Relaxed structures: Pm-3m Cu3Au(100) on Pnma NiSi(001)

6 cells of Cu3Au(100) on 5 of NiSi(001), with [012] along [120]; the film is strained by +2.2% and −0.1% in the plane and −1.3% along its normal. The learned potential PET-MAD placed the film on the substrate, for up to three pairs of terminations. DFT then relaxed up to 6 Å on each side of the interface, with the rest of the substrate held and the rest of the film rigid, and the same atoms of each slab alone.

The interface (24 Au, 72 Cu, 50 Ni and 50 Si atoms), relaxed in r2SCAN+rVV10:
196
Lattice="-6.657 5.109 0 -3.3285 -10.218 0 0 0 40.32" pbc="T T F"
Si -4.159 -9.282 6.71
Si -7.488 -4.173 6.71
Si -4.159 -4.173 6.71
Si -7.488 0.936 6.71
Si -4.159 0.936 6.71
Ni -5.825 -7.796 7.127
Ni -9.154 -2.687 7.127
Ni -5.825 -2.687 7.127
Ni -2.497 -2.687 7.127
Ni -5.825 2.421 7.127
Ni -9.153 -5.196 7.789
Ni -5.824 -5.196 7.789
Ni -2.496 -5.196 7.789
Ni -5.824 -0.087 7.789
Ni -2.496 -0.087 7.789
Si -7.489 -6.755 8.264
Si -4.161 -6.755 8.264
Si -7.489 -1.646 8.264
Si -4.161 -1.646 8.264
Si -0.832 -1.646 8.264
Si -9.153 -3.497 9.282
Si -5.825 -3.497 9.282
Si -2.496 -3.497 9.282
Si -5.825 1.612 9.282
Si -2.496 1.612 9.282
Ni -7.49 -5.085 9.837
Ni -4.161 -5.085 9.837
Ni -7.49 0.024 9.837
Ni -4.161 0.024 9.837
Ni -0.833 0.024 9.837
Ni -4.161 -7.619 10.497
Ni -7.489 -2.51 10.497
Ni -4.161 -2.51 10.497
Ni -0.832 -2.51 10.497
Ni -4.161 2.599 10.497
Si -5.824 -6.025 11.094
Si -2.496 -6.025 11.094
Si -5.824 -0.916 11.094
Si -2.496 -0.916 11.094
Si -5.824 4.193 11.094
Si -4.161 -9.304 12.009
Si -7.489 -4.195 12.009
Si -4.161 -4.195 12.009
Si -7.489 0.914 12.009
Si -4.161 0.914 12.009
Ni -5.825 -7.705 12.597
Ni -9.153 -2.595 12.597
Ni -5.825 -2.595 12.597
Ni -2.496 -2.595 12.597
Ni -5.825 2.513 12.597
Ni -9.153 -5.15 13.28
Ni -5.825 -5.15 13.28
Ni -2.496 -5.15 13.28
Ni -5.825 -0.041 13.28
Ni -2.496 -0.041 13.28
Si -7.489 -6.749 13.868
Si -4.161 -6.749 13.868
Si -7.489 -1.64 13.868
Si -4.161 -1.64 13.868
Si -0.832 -1.64 13.868
Si -9.131 -3.497 14.802
Si -5.829 -3.455 14.789
Si -2.53 -3.491 14.804
Si -5.802 1.648 14.8
Si -2.49 1.617 14.796
Ni -7.462 0.043 15.349
Ni -7.408 -5.086 15.412
Ni -4.237 -5.079 15.418
Ni -4.188 0.03 15.426
Ni -0.813 0.029 15.381
Ni -4.154 -7.653 16.037
Ni -0.855 -2.469 15.996
Ni -7.491 -2.52 16.062
Ni -4.183 -2.522 16.083
Ni -4.107 2.564 16.074
Si -2.512 -6.026 16.592
Si -5.759 4.172 16.631
Si -5.843 -0.936 16.715
Si -2.519 -0.937 16.672
Si -5.808 -6.089 16.789
Si -7.588 1.069 17.488
Si -4.048 -9.408 17.574
Si -4.224 -4.256 17.683
Si -7.441 -4.05 17.7
Si -4.138 0.933 17.741
Ni -2.696 -7.681 18.141
Ni -5.815 2.463 18.066
Ni -5.452 -7.728 18.333
Ni -5.636 -2.55 18.344
Ni -2.779 -2.555 18.287
Ni -2.357 -5.143 18.69
Ni -8.986 -5.223 18.809
Ni -2.385 -0.085 18.754
Ni -6.146 -0.004 18.787
Ni -5.975 -5.25 18.967
Si -0.76 -1.604 19.198
Si -7.609 -1.779 19.309
Si -4.084 3.127 19.28
Si -4.294 -1.031 19.545
Si -3.974 -6.389 19.596
Cu -4.094 -3.827 20.215
Cu -7.737 1.443 20.233
Cu -6.628 -3.49 20.667
Cu -9.197 -3.128 20.656
Cu -5.337 1.602 20.699
Cu -2.528 -1.743 20.765
Cu -5.706 -6.97 20.909
Cu -0.543 -0.099 20.923
Cu -2.942 0.845 20.878
Cu -7.963 -5.645 20.978
Cu -2.2 -5.611 21.039
Cu -6.204 -0.96 21.004
Au -2.805 -3.547 22.602
Au -6.266 3.229 22.644
Au -4.525 -8.555 22.686
Au -6.129 -5.125 22.701
Cu -5.246 -2.675 22.703
Au -4.485 -0.145 22.714
Cu -6.993 0.696 22.688
Cu -3.779 2.455 22.748
Cu -3.718 -6.104 22.828
Au -7.803 -1.983 22.765
Cu -8.75 -4.405 22.86
Cu -2.002 -0.899 22.943
Cu -7.858 -6.107 24.525
Cu -1.992 -5.245 24.517
Cu -4.462 -4.363 24.549
Cu -6.163 -0.987 24.548
Cu -5.377 1.564 24.544
Cu -2.867 -7.779 24.594
Cu -5.39 -6.914 24.558
Cu -6.977 -3.558 24.605
Cu -1.188 -2.723 24.555
Cu -3.674 -1.855 24.559
Cu -0.346 -0.117 24.59
Cu -2.871 0.799 24.567
Au -4.51 -8.643 26.403
Cu -3.677 -6.088 26.403
Au -6.174 -5.237 26.403
Cu -8.67 -4.385 26.403
Au -2.845 -3.534 26.403
Cu -5.342 -2.682 26.403
Au -7.838 -1.831 26.403
Cu -2.013 -0.979 26.403
Au -4.51 -0.128 26.403
Cu -7.006 0.724 26.403
Cu -3.677 2.427 26.403
Au -6.174 3.278 26.403
Cu -2.845 -7.791 28.241
Cu -5.342 -6.939 28.241
Cu -7.838 -6.088 28.241
Cu -2.013 -5.236 28.241
Cu -4.51 -4.385 28.241
Cu -7.006 -3.534 28.241
Cu -1.181 -2.682 28.241
Cu -3.677 -1.831 28.241
Cu -6.174 -0.979 28.241
Cu -0.349 -0.128 28.241
Cu -2.845 0.724 28.241
Cu -5.342 1.575 28.241
Au -4.509 -8.643 30.056
Cu -3.676 -6.088 30.068
Au -6.173 -5.237 30.056
Cu -8.669 -4.385 30.068
Au -2.845 -3.534 30.056
Cu -5.341 -2.682 30.068
Au -7.838 -1.831 30.056
Cu -2.012 -0.979 30.068
Au -4.509 -0.128 30.056
Cu -7.005 0.723 30.068
Cu -3.676 2.426 30.068
Au -6.173 3.278 30.056
Cu -2.844 -7.793 31.896
Cu -5.335 -6.939 31.892
Cu -7.837 -6.09 31.896
Cu -2.006 -5.236 31.892
Cu -4.508 -4.387 31.896
Cu -6.999 -3.533 31.892
Cu -1.18 -2.684 31.896
Cu -3.671 -1.83 31.892
Cu -6.172 -0.981 31.896
Cu -0.342 -0.127 31.892
Cu -2.844 0.722 31.896
Cu -5.335 1.576 31.892
Cu -3.673 -6.09 33.586
Cu -8.666 -4.387 33.586
Cu -5.337 -2.684 33.586
Cu -2.009 -0.981 33.586
Cu -7.002 0.722 33.586
Cu -3.673 2.425 33.586
Au -4.508 -8.646 33.726
Au -6.172 -5.24 33.726
Au -2.844 -3.537 33.726
Au -7.837 -1.834 33.726
Au -4.508 -0.131 33.726
Au -6.172 3.275 33.726

The strained slab of Pm-3m Cu3Au(100) alone (24 Au and 72 Cu atoms), relaxed in r2SCAN+rVV10:
96
Lattice="-6.657 5.109 0 -3.3285 -10.218 0 0 0 25.92" pbc="T T F"
Cu -2.831 -7.815 6.577
Cu -5.328 -6.964 6.586
Cu -7.824 -6.112 6.577
Cu -2 -5.261 6.586
Cu -4.496 -4.409 6.577
Cu -6.992 -3.558 6.586
Cu -1.167 -2.706 6.577
Cu -3.664 -1.855 6.586
Cu -6.16 -1.003 6.577
Cu -0.335 -0.152 6.586
Cu -2.831 0.7 6.577
Cu -5.328 1.551 6.586
Cu -3.665 -6.11 8.344
Cu -8.658 -4.407 8.344
Cu -5.329 -2.704 8.344
Cu -2.001 -1.001 8.344
Cu -6.994 0.702 8.344
Cu -3.665 2.405 8.344
Au -4.496 -8.665 8.362
Au -6.161 -5.259 8.362
Au -2.832 -3.556 8.362
Au -7.825 -1.853 8.362
Au -4.496 -0.15 8.362
Au -6.161 3.256 8.362
Cu -2.833 -7.811 10.195
Cu -5.33 -6.961 10.196
Cu -7.826 -6.108 10.195
Cu -2.001 -5.258 10.196
Cu -4.497 -4.405 10.195
Cu -6.994 -3.555 10.196
Cu -1.169 -2.702 10.195
Cu -3.666 -1.852 10.196
Cu -6.161 -0.999 10.195
Cu -0.337 -0.149 10.196
Cu -2.833 0.704 10.195
Cu -5.33 1.554 10.196
Au -4.496 -8.662 12.021
Cu -3.664 -6.108 12.021
Au -6.16 -5.256 12.021
Cu -8.657 -4.405 12.021
Au -2.832 -3.553 12.021
Cu -5.328 -2.702 12.021
Au -7.824 -1.85 12.021
Cu -2 -0.999 12.021
Au -4.496 -0.147 12.021
Cu -6.992 0.704 12.021
Cu -3.664 2.407 12.021
Au -6.16 3.259 12.021
Cu -2.832 -7.811 13.859
Cu -5.328 -6.959 13.859
Cu -7.825 -6.108 13.859
Cu -2 -5.256 13.859
Cu -4.496 -4.405 13.859
Cu -6.992 -3.553 13.859
Cu -1.168 -2.702 13.859
Cu -3.664 -1.85 13.859
Cu -6.16 -0.999 13.859
Cu -0.335 -0.147 13.859
Cu -2.832 0.704 13.859
Cu -5.328 1.556 13.859
Au -4.496 -8.663 15.674
Cu -3.663 -6.108 15.685
Au -6.16 -5.257 15.674
Cu -8.656 -4.405 15.685
Au -2.832 -3.554 15.674
Cu -5.327 -2.702 15.685
Au -7.824 -1.851 15.674
Cu -1.999 -0.999 15.685
Au -4.496 -0.148 15.674
Cu -6.991 0.704 15.685
Cu -3.663 2.407 15.685
Au -6.16 3.258 15.674
Cu -2.83 -7.813 17.513
Cu -5.322 -6.959 17.51
Cu -7.823 -6.11 17.513
Cu -1.993 -5.256 17.51
Cu -4.495 -4.407 17.513
Cu -6.986 -3.553 17.51
Cu -1.166 -2.704 17.513
Cu -3.657 -1.85 17.51
Cu -6.159 -1.001 17.513
Cu -0.329 -0.147 17.51
Cu -2.83 0.702 17.513
Cu -5.322 1.556 17.51
Cu -3.66 -6.11 19.204
Cu -8.652 -4.407 19.204
Cu -5.324 -2.704 19.204
Cu -1.995 -1.001 19.204
Cu -6.988 0.702 19.204
Cu -3.66 2.405 19.204
Au -4.495 -8.666 19.343
Au -6.159 -5.26 19.343
Au -2.83 -3.557 19.343
Au -7.823 -1.854 19.343
Au -4.495 -0.151 19.343
Au -6.159 3.255 19.343

The interface (24 Au, 72 Cu, 50 Ni and 50 Si atoms), relaxed in r2SCAN+rVV10:
196
Lattice="-6.657 5.109 0 -3.3285 -10.218 0 0 0 40.32" pbc="T T F"
Si -4.159 -9.282 6.608
Si -7.488 -4.173 6.608
Si -4.159 -4.173 6.608
Si -7.488 0.936 6.608
Si -4.159 0.936 6.608
Ni -5.825 -7.796 7.024
Ni -9.154 -2.687 7.024
Ni -5.825 -2.687 7.024
Ni -2.497 -2.687 7.024
Ni -5.825 2.421 7.024
Ni -9.153 -5.196 7.687
Ni -5.824 -5.196 7.687
Ni -2.496 -5.196 7.687
Ni -5.824 -0.087 7.687
Ni -2.496 -0.087 7.687
Si -7.489 -6.755 8.162
Si -4.161 -6.755 8.162
Si -7.489 -1.646 8.162
Si -4.161 -1.646 8.162
Si -0.832 -1.646 8.162
Si -9.153 -3.497 9.179
Si -5.825 -3.497 9.179
Si -2.496 -3.497 9.179
Si -5.825 1.612 9.179
Si -2.496 1.612 9.179
Ni -7.49 -5.085 9.734
Ni -4.161 -5.085 9.734
Ni -7.49 0.024 9.734
Ni -4.161 0.024 9.734
Ni -0.833 0.024 9.734
Ni -4.161 -7.619 10.395
Ni -7.489 -2.51 10.395
Ni -4.161 -2.51 10.395
Ni -0.832 -2.51 10.395
Ni -4.161 2.599 10.395
Si -5.824 -6.025 10.992
Si -2.496 -6.025 10.992
Si -5.824 -0.916 10.992
Si -2.496 -0.916 10.992
Si -5.824 4.193 10.992
Si -4.161 -9.304 11.906
Si -7.489 -4.195 11.906
Si -4.161 -4.195 11.906
Si -7.489 0.914 11.906
Si -4.161 0.914 11.906
Ni -5.825 -7.705 12.495
Ni -9.153 -2.595 12.495
Ni -5.825 -2.595 12.495
Ni -2.496 -2.595 12.495
Ni -5.825 2.513 12.495
Ni -9.153 -5.15 13.177
Ni -5.825 -5.15 13.177
Ni -2.496 -5.15 13.177
Ni -5.825 -0.041 13.177
Ni -2.496 -0.041 13.177
Si -7.489 -6.749 13.766
Si -4.161 -6.749 13.766
Si -7.489 -1.64 13.766
Si -4.161 -1.64 13.766
Si -0.832 -1.64 13.766
Si -9.155 -3.495 14.687
Si -5.82 -3.49 14.687
Si -2.51 -3.457 14.691
Si -5.857 1.623 14.704
Si -2.466 1.638 14.69
Ni -7.485 -5.094 15.287
Ni -4.116 -5.074 15.299
Ni -7.549 0.038 15.314
Ni -4.146 0.046 15.266
Ni -0.852 0.016 15.347
Ni -7.493 -2.547 15.916
Ni -4.164 2.624 15.866
Ni -4.112 -7.654 15.952
Ni -4.183 -2.516 15.956
Ni -0.866 -2.53 15.987
Si -5.771 -6.05 16.534
Si -5.847 -0.922 16.499
Si -2.498 -6.07 16.62
Si -2.528 -0.951 16.617
Si -5.846 4.123 16.612
Si -4.333 1.126 17.44
Si -7.379 -4.315 17.459
Si -4.13 -9.273 17.605
Si -4.173 -4.071 17.58
Si -7.555 0.829 17.599
Ni -5.845 -7.791 17.9
Ni -6.045 -2.598 18.027
Ni -8.853 -2.639 18.106
Ni -2.325 -2.567 18.221
Ni -6.245 2.56 18.293
Ni -5.675 -0.079 18.606
Ni -9.028 -5.159 18.685
Ni -2.929 -0.08 18.692
Ni -5.678 -5.28 18.769
Ni -2.685 -5.264 18.775
Si -7.545 -6.887 19.003
Si -4.129 -7.07 19.085
Si -4.304 -1.886 19.215
Si -7.407 -1.3 19.347
Si -0.995 -0.921 19.338
Cu -6.388 -3.17 20.703
Au -3.868 -3.903 20.795
Au -2.132 1.286 20.821
Au -8.976 -2.436 20.887
Cu -4.668 1.861 20.856
Au -7.239 -5.626 21.016
Cu -2.89 -1.334 21.015
Au -7.129 2.597 21.03
Cu -9.751 -4.934 21.145
Au -5.527 -0.6 21.116
Cu -8.075 0.198 21.079
Cu -4.734 -6.373 21.201
Cu -3.909 -8.236 22.837
Cu -6.408 -7.417 22.808
Cu -3.024 -5.659 22.826
Cu -5.562 -4.7 22.807
Cu -8.062 -3.976 22.835
Cu -2.225 -3.175 22.821
Cu -4.644 -2.319 22.813
Cu -7.238 -1.564 22.813
Cu -1.382 -0.603 22.848
Cu -3.792 0.32 22.797
Cu -6.35 1.065 22.908
Cu -5.517 3.607 22.85
Cu -4.717 -6.532 24.618
Cu -9.699 -4.862 24.639
Au -5.52 -0.624 24.644
Au -7.193 -5.691 24.653
Au -3.87 -3.999 24.676
Cu -6.373 -3.145 24.688
Au -8.887 -2.294 24.679
Cu -3.031 -1.441 24.656
Cu -8.03 0.237 24.657
Au -2.199 1.118 24.679
Cu -4.694 1.953 24.686
Au -7.203 2.802 24.678
Cu -3.87 -8.26 26.499
Cu -6.366 -7.408 26.499
Cu -3.038 -5.705 26.499
Cu -5.534 -4.854 26.499
Cu -8.03 -4.002 26.499
Cu -2.206 -3.151 26.499
Cu -4.702 -2.299 26.499
Cu -7.198 -1.448 26.499
Cu -1.374 -0.596 26.499
Cu -3.87 0.255 26.499
Cu -6.366 1.107 26.499
Cu -5.534 3.661 26.499
Cu -4.702 -6.557 28.337
Au -7.198 -5.705 28.337
Cu -9.695 -4.854 28.337
Au -3.87 -4.002 28.337
Cu -6.366 -3.151 28.337
Au -8.863 -2.299 28.337
Cu -3.038 -1.448 28.337
Au -5.534 -0.596 28.337
Cu -8.03 0.255 28.337
Au -2.206 1.107 28.337
Cu -4.702 1.958 28.337
Au -7.198 2.81 28.337
Cu -3.87 -8.261 30.163
Cu -6.372 -7.412 30.163
Cu -3.043 -5.709 30.163
Cu -5.534 -4.855 30.163
Cu -8.036 -4.006 30.163
Cu -2.206 -3.152 30.163
Cu -4.708 -2.303 30.163
Cu -7.199 -1.449 30.163
Cu -1.379 -0.6 30.163
Cu -3.87 0.254 30.163
Cu -6.372 1.103 30.163
Cu -5.534 3.66 30.163
Cu -4.701 -6.558 32.006
Au -7.197 -5.707 31.999
Cu -9.694 -4.855 32.006
Au -3.869 -4.004 31.999
Cu -6.366 -3.152 32.006
Au -8.861 -2.301 31.999
Cu -3.037 -1.449 32.006
Au -5.533 -0.598 31.999
Cu -8.03 0.254 32.006
Au -2.204 1.105 31.999
Cu -4.701 1.957 32.006
Au -7.197 2.808 31.999
Cu -3.868 -8.265 33.78
Cu -6.364 -7.411 33.77
Cu -3.036 -5.708 33.77
Cu -5.533 -4.859 33.78
Cu -8.029 -4.005 33.77
Cu -2.204 -3.156 33.78
Cu -4.7 -2.302 33.77
Cu -7.197 -1.453 33.78
Cu -1.372 -0.599 33.77
Cu -3.868 0.25 33.78
Cu -6.364 1.104 33.77
Cu -5.533 3.656 33.78

The strained slab of Pm-3m Cu3Au(100) alone (24 Au and 72 Cu atoms), relaxed in r2SCAN+rVV10:
96
Lattice="-6.657 5.109 0 -3.3285 -10.218 0 0 0 25.92" pbc="T T F"
Au -7.216 -5.711 6.551
Au -3.888 -4.008 6.551
Au -8.88 -2.305 6.551
Au -5.552 -0.602 6.551
Au -2.223 1.101 6.551
Au -7.216 2.804 6.551
Cu -4.72 -6.563 6.662
Cu -9.713 -4.86 6.662
Cu -6.384 -3.157 6.662
Cu -3.056 -1.454 6.662
Cu -8.048 0.249 6.662
Cu -4.72 1.952 6.662
Cu -3.888 -8.265 8.376
Cu -6.384 -7.414 8.375
Cu -3.056 -5.711 8.375
Cu -5.552 -4.859 8.376
Cu -8.049 -4.008 8.375
Cu -2.224 -3.156 8.376
Cu -4.72 -2.305 8.375
Cu -7.216 -1.453 8.376
Cu -1.392 -0.602 8.375
Cu -3.888 0.25 8.376
Cu -6.384 1.101 8.375
Cu -5.552 3.656 8.376
Cu -4.72 -6.562 10.2
Au -7.216 -5.71 10.226
Cu -9.713 -4.859 10.2
Au -3.888 -4.007 10.226
Cu -6.384 -3.156 10.2
Au -8.88 -2.304 10.226
Cu -3.056 -1.453 10.2
Au -5.552 -0.601 10.226
Cu -8.049 0.25 10.2
Au -2.224 1.102 10.226
Cu -4.72 1.953 10.2
Au -7.216 2.805 10.226
Cu -3.888 -8.264 12.061
Cu -6.384 -7.413 12.061
Cu -3.056 -5.71 12.061
Cu -5.552 -4.858 12.061
Cu -8.049 -4.007 12.061
Cu -2.224 -3.155 12.061
Cu -4.72 -2.304 12.061
Cu -7.216 -1.452 12.061
Cu -1.392 -0.601 12.061
Cu -3.888 0.251 12.061
Cu -6.384 1.102 12.061
Cu -5.552 3.657 12.061
Cu -4.72 -6.561 13.899
Au -7.216 -5.71 13.899
Cu -9.713 -4.858 13.899
Au -3.888 -4.007 13.899
Cu -6.384 -3.155 13.899
Au -8.881 -2.304 13.899
Cu -3.056 -1.452 13.899
Au -5.552 -0.601 13.899
Cu -8.049 0.251 13.899
Au -2.224 1.102 13.899
Cu -4.72 1.954 13.899
Au -7.216 2.805 13.899
Cu -3.888 -8.265 15.725
Cu -6.39 -7.417 15.725
Cu -3.061 -5.714 15.725
Cu -5.552 -4.859 15.725
Cu -8.054 -4.011 15.725
Cu -2.224 -3.156 15.725
Cu -4.726 -2.308 15.725
Cu -7.217 -1.453 15.725
Cu -1.397 -0.605 15.725
Cu -3.888 0.25 15.725
Cu -6.39 1.098 15.725
Cu -5.552 3.656 15.725
Cu -4.719 -6.562 17.568
Au -7.215 -5.711 17.561
Cu -9.712 -4.859 17.568
Au -3.887 -4.008 17.561
Cu -6.384 -3.156 17.568
Au -8.879 -2.305 17.561
Cu -3.055 -1.453 17.568
Au -5.551 -0.602 17.561
Cu -8.048 0.25 17.568
Au -2.222 1.101 17.561
Cu -4.719 1.953 17.568
Au -7.215 2.804 17.561
Cu -3.886 -8.269 19.343
Cu -6.382 -7.416 19.333
Cu -3.054 -5.713 19.333
Cu -5.551 -4.863 19.343
Cu -8.046 -4.01 19.333
Cu -2.222 -3.16 19.343
Cu -4.718 -2.307 19.333
Cu -7.215 -1.457 19.343
Cu -1.39 -0.604 19.333
Cu -3.886 0.246 19.343
Cu -6.382 1.099 19.333
Cu -5.551 3.652 19.343
